Relaxed structures from a DFT study of Ti on Y's site in YAl3N4 (Cm)

They can include metastable forms and reference structures, such as a clean host or a free molecule. Learned potentials proposed many of the starting structures, and made any amorphous part.

A periodic cell (Al27N36TiY8, charge +1), relaxed in r2SCAN:
72
Lattice="0 -9.8123 0 9.1326 0 5.0285 -8.6343 -4.9061 5.0669" pbc="T T T"
N 0.123 -8.383 1.203
N 0.122 -1.427 1.204
N 0.15 -4.906 1.306
Al 1.857 -8.22 2.049
Al 1.849 -4.904 2.073
Al 1.857 -1.586 2.05
Al -1.353 -8.22 2.417
Al -1.339 -4.908 2.412
Al -1.352 -1.597 2.417
N -1.21 -9.814 3.428
N -1.192 -6.569 3.377
N 4.713 -4.908 3.413
N -1.19 -3.247 3.378
N 4.761 -8.192 3.46
N 4.761 -1.624 3.46
N 1.286 -8.18 3.897
N 1.289 -4.903 3.939
N 1.286 -1.626 3.898
N -4.641 -9.809 3.964
N -4.649 -6.518 3.989
N -4.649 -3.288 3.988
Al 0.411 -6.542 4.436
Al 6.327 -4.903 4.448
Al 0.411 -3.264 4.436
Al -5.523 -11.447 4.484
Al 0.401 -9.809 4.45
Al -5.523 -8.172 4.485
Al 6.36 -8.158 4.497
Al -5.542 -4.903 4.548
Al 6.361 -1.648 4.498
Y -2.704 -9.814 5.046
Y 3.213 -8.158 5.035
Y -2.679 -6.524 5.039
Y 3.217 -4.906 5.038
Y -2.68 -3.291 5.038
Y 3.214 -1.655 5.035
Y -8.618 -11.484 5.059
Y -8.617 -8.137 5.061
N -2.57 -11.467 6.384
N 3.339 -9.813 6.364
N -2.569 -8.161 6.384
N 3.322 -6.521 6.424
N -2.512 -4.906 6.441
N 3.322 -3.291 6.424
N -5.847 -11.469 6.521
N 0.1 -9.811 6.488
N -5.847 -8.151 6.521
N 6.011 -8.17 6.502
N 0.118 -6.543 6.505
N 6.012 -4.904 6.49
N 0.116 -3.266 6.506
N 6.012 -1.637 6.5
N -5.768 -4.903 6.554
Al -0.861 -11.445 7.129
Al 5.041 -9.81 7.121
Al -0.86 -8.176 7.129
Al 5.045 -6.526 7.141
Al 5.045 -3.282 7.139
Al -0.798 -4.905 7.151
Al -4.039 -11.467 7.512
Al 1.863 -9.815 7.487
Al -4.038 -8.162 7.512
Al 1.843 -6.554 7.527
Al -4.015 -4.908 7.528
Al 1.842 -3.262 7.525
N 1.99 -11.438 8.486
N 1.991 -8.192 8.487
N 1.854 -4.908 8.654
N -1.406 -11.437 9.005
N -1.405 -8.181 9.006
N -1.241 -4.9 9.125
Ti 0.482 -4.907 10.075

A periodic cell (Al27N36TiY8, charge -1), relaxed in r2SCAN:
72
Lattice="0 -9.8123 0 9.1326 0 5.0285 -8.6343 -4.9061 5.0669" pbc="T T T"
N 0.147 -4.904 1.247
N 0.158 -8.415 1.3
N 0.155 -1.394 1.294
Al 1.825 -4.906 2.043
Al 1.831 -8.254 2.063
Al 1.827 -1.555 2.062
Al -1.296 -8.241 2.414
Al -1.306 -4.905 2.382
Al -1.297 -1.566 2.413
N 4.773 -8.188 3.444
N -1.179 -6.56 3.367
N 4.698 -4.905 3.427
N -1.183 -3.247 3.367
N 4.763 -1.625 3.447
N -1.224 -9.811 3.49
N 1.291 -4.904 3.922
N -4.621 -9.81 3.962
N 1.319 -8.186 3.953
N -4.63 -6.527 3.984
N -4.634 -3.284 3.986
N 1.315 -1.623 3.951
Al 0.419 -6.552 4.426
Al 6.34 -4.901 4.45
Al 0.416 -3.258 4.425
Al -5.521 -11.445 4.482
Al 0.41 -9.811 4.478
Al -5.518 -8.178 4.481
Al 6.394 -8.16 4.46
Al -5.539 -4.908 4.543
Al 6.385 -1.652 4.465
Y 3.252 -8.164 5.037
Y -2.662 -6.543 5.019
Y -2.664 -3.273 5.019
Y 3.244 -1.651 5.046
Y -8.605 -11.607 5.053
Y -2.714 -9.811 5.075
Y -8.602 -8.019 5.063
Y 3.198 -4.906 5.053
N -2.572 -11.47 6.393
N 3.362 -9.811 6.365
N -2.572 -8.156 6.395
N 3.33 -6.531 6.417
N -2.533 -4.909 6.381
N 3.318 -3.286 6.427
N -5.834 -11.469 6.517
N 0.1 -9.811 6.506
N -5.835 -8.153 6.517
N 6.029 -8.176 6.493
N 0.098 -6.547 6.464
N 6.01 -4.902 6.494
N 0.096 -3.266 6.462
N 6.024 -1.634 6.494
N -5.733 -4.906 6.557
Al -0.862 -11.447 7.143
Al 5.067 -9.81 7.118
Al -0.862 -8.178 7.145
Al 5.055 -6.532 7.134
Al -0.82 -4.907 7.096
Al 5.046 -3.279 7.136
Al -4.048 -11.463 7.512
Al 1.88 -9.808 7.493
Al -4.05 -8.16 7.512
Al 1.83 -6.57 7.534
Al -4.004 -4.907 7.512
Al 1.815 -13.058 7.552
N 2.026 -11.407 8.47
N 2.023 -8.21 8.471
N 1.924 -4.92 8.558
N -1.425 -11.414 9.002
N -1.419 -8.199 9.006
N -1.318 -4.913 9.005
Ti 0.448 -4.889 9.816

A periodic cell (Al27N36TiY8, charge -1, atomic moments summing to 1.5 μB), relaxed in r2SCAN:
72
Lattice="0 -9.8123 0 9.1326 0 5.0285 -8.6343 -4.9061 5.0669" pbc="T T T"
N 0.139 -1.433 1.243
N 0.154 -4.905 1.303
N 0.157 -8.294 1.388
Al 1.857 -8.209 2.084
Al 1.841 -4.91 2.071
Al 1.821 -1.564 2.051
Al -1.31 -4.904 2.423
Al -1.305 -1.575 2.407
Al -1.324 -8.206 2.454
N 4.794 -8.193 3.444
N -1.193 -6.542 3.429
N 4.715 -4.903 3.439
N -1.181 -3.242 3.388
N -1.215 -9.813 3.483
N 4.743 -1.634 3.463
N 1.297 -4.905 3.949
N 1.298 -1.62 3.935
N -4.623 -9.81 3.971
N 1.325 -8.176 3.973
N -4.63 -6.535 3.984
N -4.632 -3.286 3.997
Al 0.416 -3.26 4.447
Al -5.517 -11.449 4.491
Al 0.412 -9.802 4.478
Al -5.517 -8.178 4.483
Al 6.441 -8.198 4.457
Al 0.419 -6.549 4.463
Al -5.553 -4.914 4.525
Al 6.348 -4.901 4.462
Al 6.375 -1.64 4.48
Y 3.273 -8.175 5.03
Y -2.663 -3.29 5.036
Y -2.709 -9.809 5.073
Y -8.598 -8.1 5.083
Y -2.684 -6.542 5.052
Y 3.216 -4.903 5.061
Y 3.22 -1.661 5.062
N -2.557 -11.467 6.39
N 3.369 -9.811 6.373
N -2.563 -8.168 6.418
N 3.359 -6.545 6.405
N -2.526 -4.914 6.412
N 3.325 -3.293 6.445
N -5.805 -11.455 6.539
N 0.111 -9.812 6.508
N -5.835 -8.155 6.52
N 6.041 -8.179 6.512
N 0.12 -6.558 6.5
N 6.023 -4.907 6.507
N 0.105 -3.272 6.489
N 6.02 -1.636 6.508
N -5.756 -4.899 6.556
Al -0.849 -11.45 7.142
Al 5.07 -9.811 7.13
Al 5.071 -6.541 7.14
Al 5.053 -3.279 7.149
Al -0.85 -8.181 7.153
Al -0.815 -4.917 7.159
Al -4.016 -11.461 7.528
Al 1.885 -9.807 7.496
Al -4.049 -8.164 7.526
Al 1.867 -6.574 7.511
Al -4.008 -4.913 7.525
Al 1.826 -13.1 7.594
N 2.036 -11.407 8.467
N 2.011 -8.195 8.48
N 1.929 -4.989 8.552
N -1.418 -11.414 8.997
N -1.399 -8.185 9.022
N -1.316 -4.958 9.036
Ti 0.518 -14.54 10.004
Y 0.532 -11.551 10.07

A periodic cell (Al27N36TiY8, atomic moments summing to 0.8 μB), relaxed in r2SCAN:
72
Lattice="0 -9.8123 0 9.1326 0 5.0285 -8.6343 -4.9061 5.0669" pbc="T T T"
Y 0.023 -3.187 0.018
N 0.138 -1.413 1.249
N 0.138 -8.385 1.274
N 0.149 -4.911 1.286
Al 1.833 -8.242 2.064
Al 1.838 -4.905 2.066
Al 1.827 -1.563 2.056
Al -1.319 -8.232 2.424
Al -1.322 -4.906 2.407
Al -1.316 -1.574 2.414
N -1.187 -6.562 3.385
N 4.713 -4.906 3.42
N -1.186 -3.244 3.377
N -1.226 -9.813 3.473
N 4.759 -8.189 3.452
N 4.755 -1.623 3.452
N 1.295 -8.182 3.939
N 1.287 -4.905 3.939
N 1.294 -1.623 3.933
N -4.643 -9.81 3.968
N -4.645 -6.525 3.985
N -4.645 -3.287 3.986
Al 0.411 -6.547 4.442
Al 0.412 -3.26 4.436
Al -5.529 -11.45 4.485
Al 0.398 -9.811 4.474
Al -5.53 -8.173 4.485
Al 6.363 -8.164 4.484
Al -5.544 -4.907 4.544
Al 6.341 -4.904 4.451
Al 6.358 -1.648 4.485
Y 3.228 -8.171 5.039
Y -2.681 -6.538 5.033
Y 3.213 -4.906 5.039
Y -2.678 -3.278 5.027
Y 3.223 -1.648 5.042
Y -8.613 -11.547 5.073
Y -2.722 -9.811 5.066
N -2.572 -11.47 6.39
N 3.344 -9.813 6.375
N -2.572 -8.159 6.395
N 3.335 -6.527 6.411
N -2.531 -4.906 6.409
N 3.328 -3.291 6.416
N -5.844 -11.469 6.524
N 0.095 -9.812 6.507
N 6.019 -8.177 6.502
N -5.848 -8.15 6.523
N 0.108 -6.544 6.501
N 6.015 -4.905 6.495
N 0.107 -3.266 6.495
N 6.016 -1.633 6.5
N -5.753 -4.904 6.554
Al -0.865 -11.446 7.143
Al 5.049 -9.811 7.126
Al -0.865 -8.179 7.143
Al 5.053 -6.531 7.137
Al -0.82 -4.904 7.122
Al 5.048 -3.281 7.138
Al -4.045 -11.465 7.512
Al 1.866 -9.811 7.501
Al -4.049 -8.16 7.513
Al 1.849 -6.559 7.515
Al -4.018 -4.905 7.52
Al 1.84 -3.256 7.526
N 2.001 -11.433 8.48
N 1.994 -8.188 8.482
N 1.891 -4.916 8.592
N -1.415 -11.437 9.012
N -1.409 -8.182 9.015
N -1.297 -4.909 9.057
Ti 0.454 -4.878 9.93

A periodic cell (Al54N72TiY17, charge +1), relaxed in r2SCAN:
144
Lattice="-6.4205 -3.2708 -10.0826 -5.9223 -11.4476 0.0128 -11.8446 6.5415 0.0256" pbc="T T T"
Y -12.324 -11.493 -10.061
Y -12.328 -8.193 -10.063
Y -18.26 -6.536 -10.056
Y -18.244 -3.259 -10.054
Y -18.242 0.041 -10.056
Y -18.264 -9.801 -10.045
N -12.203 -13.295 -8.852
N -18.128 1.846 -8.847
N -12.183 -9.845 -8.727
N -18.101 -8.165 -8.699
N -12.191 -6.554 -8.718
N -18.123 -4.899 -8.703
N -12.199 -3.276 -8.724
N -18.11 -1.605 -8.717
N -12.199 -0.002 -8.721
N -15.441 -9.813 -8.594
N -21.319 -8.176 -8.552
N -9.523 -8.184 -8.614
N -15.441 -6.537 -8.595
N -21.393 -4.93 -8.585
N -9.521 -4.905 -8.614
N -15.448 -3.265 -8.601
N -9.523 -1.639 -8.616
N -15.472 0.024 -8.604
Al -10.481 -9.82 -7.978
Al -16.396 -8.172 -7.962
Al -22.313 -6.589 -7.98
Al -10.488 -6.552 -7.978
Al -16.41 -4.902 -7.968
Al -10.501 -3.274 -7.978
Al -16.406 -1.628 -7.969
Al -10.492 0.005 -7.981
Al -16.394 1.684 -8.001
Al -7.761 -4.862 -7.663
Al -7.763 -1.683 -7.662
Al -13.672 -9.825 -7.624
Al -19.563 -8.174 -7.57
Al -13.676 -6.55 -7.609
Al -19.6 -4.906 -7.589
Al -13.681 -3.276 -7.61
Al -19.599 -1.625 -7.615
Al -13.68 0.001 -7.606
N -13.521 -11.494 -6.684
N -7.605 -6.5 -6.701
N -13.548 -8.196 -6.617
N -19.471 -6.534 -6.584
N -13.552 -4.915 -6.62
N -19.48 -3.255 -6.609
N -7.629 -3.271 -6.645
N -13.564 -1.637 -6.621
N -13.538 1.631 -6.614
N -5.126 -1.645 -6.174
N -16.98 1.648 -6.159
N -11.035 -9.819 -6.108
N -16.963 -8.174 -6.088
N -11.037 -6.546 -6.104
N -16.973 -4.899 -6.095
N -11.056 -3.275 -6.112
N -16.965 -1.628 -6.1
N -11.041 -0.006 -6.108
Al -11.924 -11.457 -5.629
Al -11.927 -8.183 -5.59
Al -17.852 -6.537 -5.572
Al -11.94 -4.914 -5.592
Al -17.856 -3.263 -5.589
Al -6.014 -3.268 -5.626
Al -11.943 -1.637 -5.596
Al -17.852 0.012 -5.618
Al -11.927 1.632 -5.585
Y -9.096 0.002 -5.055
Y -9.133 -13.065 -5.009
Y -9.111 -9.83 -4.996
Y -15.038 -8.152 -4.988
Y -9.089 -6.541 -5.048
Y -15.047 -4.907 -5.001
Y -9.13 -3.27 -5.027
Y -15.042 -1.659 -4.988
Y -15.057 1.634 -5.028
N -8.968 -8.167 -3.683
N -8.984 -4.912 -3.686
N -8.979 -1.624 -3.69
N -14.904 0.002 -3.673
N -8.972 1.629 -3.688
N -14.886 3.27 -3.676
N -8.92 -11.455 -3.616
N -14.933 -6.516 -3.611
N -6.307 -6.528 -3.59
N -14.94 -3.3 -3.609
N -6.293 -3.263 -3.578
N -12.25 -1.648 -3.552
N -6.286 -0.005 -3.578
N -12.226 1.628 -3.551
N -12.233 -8.174 -3.539
N -18.133 -6.541 -3.517
N -12.244 -4.909 -3.545
N -18.14 -3.269 -3.525
Al -7.263 -8.164 -2.939
Al -13.208 -6.532 -2.903
Al -19.052 -4.908 -2.885
Al -7.275 -4.899 -2.946
Al -13.213 -3.285 -2.905
Al -7.273 -1.634 -2.946
Al -13.198 -0.003 -2.928
Al -7.268 1.636 -2.941
Al -13.184 3.261 -2.925
Al -10.447 -8.175 -2.562
Al -10.465 -4.913 -2.57
Al -4.517 -3.263 -2.579
Al -10.466 -1.638 -2.576
Al -16.386 0.013 -2.565
Al -4.519 0 -2.572
Al -10.458 1.618 -2.575
Al -16.411 -6.557 -2.51
Al -16.419 -3.259 -2.512
N -10.282 -9.823 -1.569
N -10.34 -6.545 -1.573
N -4.41 -4.897 -1.599
N -10.341 -3.273 -1.588
N -16.275 -1.613 -1.562
N -4.363 -1.622 -1.578
N -10.332 -0.01 -1.587
N -10.343 3.245 -1.575
N -16.408 -4.907 -1.381
N -7.819 -8.163 -1.066
N -7.833 -4.903 -1.075
N -7.826 -1.636 -1.077
N -13.758 -0.006 -1.056
N -7.827 1.637 -1.071
N -13.742 3.262 -1.053
N -13.79 -6.522 -1.034
N -13.793 -3.287 -1.034
N -1.725 0.002 -0.959
Al -8.724 -6.534 -0.551
Al -8.725 -3.269 -0.559
Al -8.717 -0.003 -0.56
Al -8.726 3.266 -0.553
Al -8.686 -9.795 -0.521
Al -14.671 -4.904 -0.466
Al -14.652 -1.63 -0.538
Al -2.765 -1.649 -0.531
Al -14.641 1.631 -0.542
Y -5.897 -1.646 0.013
Ti -0.008 0.002 -0.005
Y -5.893 1.633 0.01

A periodic cell (Al27N36TiY8, charge +1), relaxed in HSE06:
72
Lattice="0 -9.8123 0 9.1326 0 5.0285 -8.6343 -4.9061 5.0669" pbc="T T T"
N 0.125 -8.386 1.187
N 0.124 -1.423 1.184
N 0.147 -4.906 1.305
Al 1.861 -8.224 2.047
Al 1.86 -1.585 2.047
Al 1.849 -4.904 2.072
Al -1.349 -8.222 2.411
Al -1.339 -4.906 2.413
Al -1.348 -1.589 2.41
N -1.214 -9.811 3.43
N -1.196 -6.57 3.376
N 4.71 -4.906 3.422
N -1.196 -3.24 3.375
N 4.76 -8.19 3.464
N 4.758 -1.625 3.464
N 1.289 -8.182 3.895
N 1.291 -4.904 3.939
N 1.289 -1.626 3.895
N -4.636 -9.81 3.968
N -4.647 -6.519 3.991
N -4.646 -3.288 3.992
Al 0.399 -9.811 4.448
Al 0.409 -6.545 4.429
Al 0.408 -3.264 4.428
Al -5.525 -11.447 4.483
Al -5.525 -8.174 4.482
Al 6.362 -8.161 4.497
Al -5.544 -4.904 4.547
Al 6.328 -4.905 4.451
Al 6.359 -1.649 4.498
Ti 9.116 -9.808 5.021
Y 3.212 -8.162 5.039
Y -2.678 -6.528 5.041
Y 3.215 -4.907 5.043
Y -2.677 -3.285 5.041
Y 3.211 -1.649 5.04
Y -8.615 -11.477 5.056
Y -2.705 -9.812 5.051
Y -8.615 -8.15 5.058
N -2.568 -11.464 6.379
N 3.34 -9.812 6.359
N -2.569 -8.162 6.379
N 3.316 -6.522 6.421
N -2.511 -4.907 6.436
N 3.315 -3.292 6.421
N -5.846 -11.469 6.522
N 0.098 -9.811 6.488
N -5.848 -8.151 6.52
N 6.012 -8.172 6.5
N 0.115 -6.543 6.504
N 6.007 -4.905 6.496
N 0.118 -3.267 6.503
N 6.012 -1.638 6.5
N -5.763 -4.905 6.553
Al -0.859 -11.446 7.131
Al 5.04 -9.811 7.123
Al -0.861 -8.177 7.132
Al 5.04 -6.529 7.139
Al 5.039 -3.282 7.14
Al -0.796 -4.903 7.15
Al -4.031 -11.463 7.513
Al 1.867 -9.813 7.485
Al -4.034 -8.163 7.512
Al 1.84 -6.551 7.529
Al -4.008 -4.907 7.531
Al 1.84 -3.263 7.53
N 1.99 -11.437 8.485
N 1.989 -8.189 8.485
N 1.836 -4.907 8.676
N -1.403 -11.439 9.009
N -1.404 -8.181 9.01
N -1.22 -4.905 9.134

A periodic cell (Al27N36TiY8, net moment 1 μB), relaxed in HSE06:
72
Lattice="0 -9.8123 0 9.1326 0 5.0285 -8.6343 -4.9061 5.0669" pbc="T T T"
N 0.128 -8.329 1.264
N 0.145 -4.905 1.303
N 0.131 -1.481 1.264
Al 1.838 -8.217 2.054
Al 1.846 -4.904 2.067
Al 1.84 -1.59 2.055
Al -1.338 -8.217 2.423
Al -1.331 -4.908 2.422
Al -1.336 -1.599 2.422
N -1.203 -6.559 3.4
N 4.714 -4.908 3.423
N -1.201 -3.256 3.4
N 4.748 -1.627 3.45
N -1.223 -9.814 3.455
N 4.748 -8.19 3.45
N 1.293 -8.179 3.926
N 1.29 -4.902 3.939
N 1.295 -1.626 3.928
N -4.642 -9.808 3.965
N -4.647 -6.523 3.981
N -4.646 -3.282 3.98
Al 0.404 -6.543 4.444
Al 0.405 -3.262 4.444
Al -5.529 -11.448 4.48
Al 0.398 -9.809 4.461
Al -5.53 -8.17 4.48
Al 6.37 -8.185 4.473
Al -5.566 -4.903 4.52
Al 6.335 -4.903 4.45
Al 6.37 -1.62 4.472
Y 3.223 -8.169 5.035
Y -2.689 -6.532 5.04
Y 3.216 -4.905 5.037
Y -2.688 -3.28 5.039
Y 3.225 -1.641 5.036
Y -8.616 -11.498 5.068
Y -2.714 -9.813 5.055
Y -8.617 -8.124 5.069
N -2.568 -11.462 6.385
N 3.341 -9.812 6.37
N -2.568 -8.164 6.385
N 3.329 -6.528 6.401
N -2.531 -4.906 6.411
N 3.331 -3.283 6.401
N -5.836 -11.461 6.522
N 0.098 -9.811 6.499
N -5.837 -8.158 6.522
N 6.012 -8.175 6.502
N 0.109 -6.545 6.497
N -5.778 -4.903 6.545
N 6.014 -4.905 6.496
N 0.109 -3.264 6.497
N 6.013 -1.633 6.5
Al -0.858 -11.448 7.134
Al 5.048 -9.81 7.121
Al -0.858 -8.174 7.134
Al 5.047 -6.533 7.132
Al 5.048 -3.276 7.131
Al -0.819 -4.904 7.157
Al -4.036 -11.464 7.514
Al 1.866 -9.815 7.494
Al -4.036 -8.165 7.513
Al 1.848 -6.542 7.517
Al -4.021 -4.908 7.516
Al 1.849 -3.275 7.516
N 1.991 -11.445 8.482
N 1.989 -8.185 8.482
N 1.88 -4.908 8.576
N -1.407 -11.44 9.008
N -1.408 -8.177 9.008
N -1.292 -4.902 9.061
Ti 0.509 -4.905 10.081

A periodic cell (Al27N36TiY8, charge -1, net moment 2 μB), relaxed in HSE06:
72
Lattice="0 -9.8123 0 9.1326 0 5.0285 -8.6343 -4.9061 5.0669" pbc="T T T"
Y 0.037 -3.192 0.02
N 0.139 -1.439 1.246
N 0.153 -4.908 1.297
N 0.156 -8.296 1.363
Al 1.852 -8.209 2.083
Al 1.843 -4.908 2.068
Al 1.822 -1.564 2.051
Al -1.306 -4.906 2.423
Al -1.3 -1.579 2.409
Al -1.313 -8.209 2.451
N 4.781 -8.191 3.447
N -1.192 -6.544 3.431
N 4.71 -4.903 3.441
N -1.19 -3.245 3.394
N -1.213 -9.813 3.485
N 4.74 -1.635 3.464
N 1.302 -4.903 3.948
N 1.305 -1.62 3.939
N -4.617 -9.809 3.974
N 1.325 -8.175 3.975
N -4.622 -6.536 3.986
N -4.629 -3.287 3.997
Al 0.412 -3.26 4.442
Al -5.514 -11.448 4.491
Al 0.414 -9.804 4.48
Al -5.515 -8.177 4.484
Al 6.427 -8.197 4.454
Al 0.42 -6.545 4.465
Al -5.553 -4.917 4.525
Al 6.345 -4.899 4.459
Al 6.375 -1.634 4.478
Y 3.268 -8.174 5.036
Y -2.666 -3.288 5.04
Y -2.703 -9.811 5.073
Y -2.679 -6.543 5.053
Y 3.216 -4.903 5.061
Y 3.222 -1.66 5.061
N -2.559 -11.466 6.388
N 3.368 -9.812 6.37
N -2.563 -8.17 6.411
N 3.36 -6.543 6.399
N -2.527 -4.915 6.406
N 3.324 -3.291 6.436
N -5.809 -11.456 6.538
N 0.11 -9.814 6.513
N -5.834 -8.155 6.519
N 6.041 -8.179 6.512
N 0.118 -6.553 6.505
N 6.023 -4.905 6.507
N 0.103 -3.27 6.482
N 6.02 -1.636 6.51
N -5.756 -4.898 6.558
Al -0.849 -11.455 7.143
Al 5.071 -9.812 7.129
Al 5.072 -6.54 7.139
Al 5.051 -3.278 7.147
Al -0.85 -8.181 7.153
Al -0.817 -4.911 7.163
Al -4.018 -11.462 7.526
Al 1.891 -9.81 7.501
Al -4.046 -8.165 7.523
Al 1.874 -6.567 7.516
Al -4.006 -4.913 7.525
Al 1.826 -3.29 7.588
N 2.032 -11.413 8.478
N 2.009 -8.195 8.485
N 1.929 -4.979 8.557
N -1.417 -11.416 9.001
N -1.395 -8.182 9.025
N -1.318 -4.948 9.041
Ti 0.513 -14.554 10.004
Y 0.527 -11.553 10.068

A periodic cell (Al27N36TiY8, net moment 1 μB), relaxed in HSE06:
72
Lattice="0 -9.8123 0 9.1326 0 5.0285 -8.6343 -4.9061 5.0669" pbc="T T T"
Y 0.022 -3.183 0.013
N 0.133 -8.384 1.255
N 0.145 -4.909 1.286
N 0.138 -1.427 1.255
Al 1.823 -8.242 2.056
Al 1.839 -4.905 2.063
Al 1.827 -1.566 2.059
Al -1.313 -8.236 2.419
Al -1.322 -4.908 2.411
Al -1.311 -1.577 2.418
N -1.194 -6.565 3.388
N 4.709 -4.908 3.423
N -1.191 -3.249 3.386
N -1.227 -9.814 3.477
N 4.754 -8.19 3.457
N 4.756 -1.623 3.457
N 1.298 -8.183 3.938
N 1.292 -4.904 3.938
N 1.299 -1.623 3.939
N -4.639 -9.81 3.97
N -4.643 -6.523 3.985
N -4.642 -3.284 3.985
Al 0.409 -6.548 4.436
Al 0.412 -3.261 4.434
Al -5.528 -11.449 4.485
Al 0.398 -9.81 4.475
Al -5.529 -8.172 4.484
Al 6.36 -8.161 4.483
Al -5.547 -4.904 4.543
Al 6.337 -4.903 4.451
Al 6.364 -1.643 4.485
Y 3.224 -8.169 5.041
Y -2.681 -6.537 5.03
Y 3.213 -4.905 5.039
Y -2.679 -3.277 5.029
Y 3.226 -1.645 5.04
Y -8.614 -11.533 5.076
Y -2.721 -9.811 5.069
N -2.572 -11.468 6.388
N 3.344 -9.814 6.37
N -2.571 -8.157 6.391
N 3.327 -6.526 6.408
N -2.531 -4.906 6.401
N 3.329 -3.287 6.408
N -5.846 -11.47 6.524
N 0.095 -9.811 6.51
N -5.845 -8.152 6.522
N 6.016 -8.176 6.5
N 0.109 -6.542 6.498
N 6.013 -4.905 6.498
N 0.109 -3.266 6.498
N 6.017 -1.631 6.499
N -5.755 -4.904 6.556
Al -0.864 -11.445 7.142
Al 5.049 -9.811 7.125
Al -0.862 -8.176 7.143
Al 5.049 -6.531 7.136
Al -0.82 -4.904 7.122
Al 5.05 -3.278 7.135
Al -4.043 -11.467 7.512
Al 1.869 -9.815 7.501
Al -4.043 -8.16 7.515
Al 1.847 -6.556 7.522
Al -4.014 -4.906 7.518
Al 1.847 -3.26 7.521
N 1.996 -11.44 8.484
N 1.994 -8.189 8.484
N 1.884 -4.91 8.599
N -1.41 -11.436 9.013
N -1.408 -8.18 9.015
N -1.292 -4.901 9.059
Ti 0.452 -4.908 9.933

A periodic cell (Al27N36TiY8, charge +1), relaxed in DD-RSH-CAM:
72
Lattice="0 -9.8123 0 9.1326 0 5.0285 -8.6343 -4.9061 5.0669" pbc="T T T"
N 0.121 -8.392 1.182
N 0.121 -1.421 1.183
N 0.145 -4.906 1.299
Al 1.857 -8.224 2.046
Al 1.857 -1.585 2.047
Al 1.842 -4.905 2.071
Al -1.348 -8.22 2.413
Al -1.334 -4.906 2.413
Al -1.348 -1.591 2.414
N -1.215 -9.812 3.429
N -1.195 -6.569 3.38
N 4.711 -4.907 3.422
N -1.193 -3.243 3.38
N 4.763 -8.191 3.467
N 4.763 -1.622 3.467
N 1.291 -8.183 3.895
N 1.292 -4.904 3.938
N 1.291 -1.625 3.895
N -4.637 -9.809 3.967
N -4.646 -6.519 3.993
N -4.646 -3.289 3.993
Al 0.397 -9.81 4.441
Al 0.41 -6.545 4.422
Al 6.325 -4.904 4.447
Al 0.411 -3.264 4.423
Al -5.525 -11.448 4.478
Al -5.526 -8.173 4.479
Al 6.361 -8.156 4.498
Al 6.362 -1.653 4.498
Al -5.544 -4.904 4.55
Y -2.706 -9.813 5.048
Y 3.212 -8.156 5.038
Y -2.679 -6.523 5.042
Y 3.213 -4.906 5.042
Y -2.679 -3.29 5.041
Y 3.212 -1.657 5.038
Y -8.617 -11.487 5.058
Y -8.616 -8.136 5.058
N -2.571 -11.464 6.376
N 3.34 -9.813 6.354
N -2.571 -8.162 6.376
N 3.316 -6.52 6.42
N -2.51 -4.906 6.437
N 3.317 -3.293 6.42
N -5.849 -11.469 6.521
N 0.097 -9.811 6.49
N -5.85 -8.152 6.522
N 6.01 -8.171 6.505
N 0.116 -6.544 6.508
N 6.008 -4.905 6.498
N 0.116 -3.267 6.509
N 6.01 -1.638 6.503
N -5.766 -4.905 6.559
Al -0.866 -11.445 7.129
Al 5.036 -9.811 7.122
Al -0.865 -8.176 7.129
Al 5.037 -6.525 7.143
Al 5.037 -3.284 7.143
Al -0.797 -4.905 7.15
Al -4.027 -11.464 7.515
Al 1.873 -9.813 7.483
Al -4.027 -8.162 7.516
Al 1.844 -6.556 7.529
Al -4.005 -4.907 7.531
Al 1.844 -3.257 7.528
N 1.991 -11.434 8.487
N 1.99 -8.192 8.487
N 1.84 -4.906 8.679
N -1.403 -11.436 9.009
N -1.402 -8.184 9.009
N -1.219 -4.903 9.137
Ti 0.483 -4.907 10.083

A periodic cell (Al27N36TiY8, charge -1, net moment 2 μB), relaxed in DD-RSH-CAM:
72
Lattice="0 -9.8123 0 9.1326 0 5.0285 -8.6343 -4.9061 5.0669" pbc="T T T"
N 0.14 -1.449 1.246
N 0.154 -8.287 1.349
N 0.152 -4.904 1.3
Al 1.846 -8.206 2.08
Al 1.84 -4.907 2.069
Al 1.82 -1.567 2.051
Al -1.307 -8.206 2.448
Al -1.303 -4.904 2.427
Al -1.296 -1.581 2.409
N 4.778 -8.191 3.447
N -1.188 -6.544 3.43
N 4.711 -4.903 3.443
N -1.19 -3.245 3.398
N -1.207 -9.811 3.479
N 4.739 -1.636 3.464
N 1.304 -4.903 3.948
N 1.305 -1.621 3.939
N -4.613 -9.81 3.973
N 1.321 -8.175 3.971
N -4.617 -6.539 3.986
N -4.628 -3.286 4
Al 6.419 -8.196 4.448
Al 0.411 -3.26 4.44
Al -5.513 -11.447 4.489
Al 0.414 -9.806 4.476
Al -5.512 -8.178 4.48
Al 0.419 -6.543 4.463
Al -5.548 -4.92 4.522
Al 6.342 -4.898 4.457
Al 6.372 -1.633 4.475
Y 3.263 -8.175 5.034
Y -2.666 -3.289 5.044
Y -2.698 -9.811 5.069
Y -8.598 -8.101 5.085
Y -2.675 -6.542 5.053
Y 3.215 -4.901 5.063
Y 3.221 -1.662 5.062
N -2.561 -11.463 6.388
N 3.369 -9.812 6.368
N -2.562 -8.171 6.408
N 3.361 -6.545 6.396
N -2.53 -4.916 6.408
N 3.319 -3.29 6.439
N -5.811 -11.454 6.541
N 0.11 -9.814 6.517
N -5.832 -8.157 6.52
N 6.041 -8.179 6.514
N 0.117 -6.553 6.51
N 6.021 -4.905 6.512
N 0.099 -3.271 6.482
N 6.018 -1.637 6.514
N -5.761 -4.898 6.561
Al -0.853 -11.456 7.142
Al 5.069 -9.812 7.128
Al 5.069 -6.54 7.139
Al 5.045 -3.278 7.149
Al -0.853 -8.18 7.153
Al -0.822 -4.909 7.166
Al -4.015 -11.46 7.527
Al 1.898 -9.809 7.501
Al -4.04 -8.166 7.523
Al 1.881 -6.567 7.518
Al -4.006 -4.913 7.526
Al 1.823 -13.103 7.594
N 2.037 -11.411 8.481
N 2.014 -8.195 8.486
N 1.939 -4.983 8.559
N -1.419 -11.416 9.003
N -1.397 -8.182 9.025
N -1.323 -4.947 9.044
Ti 0.52 -14.559 10.009
Y 0.526 -11.542 10.06
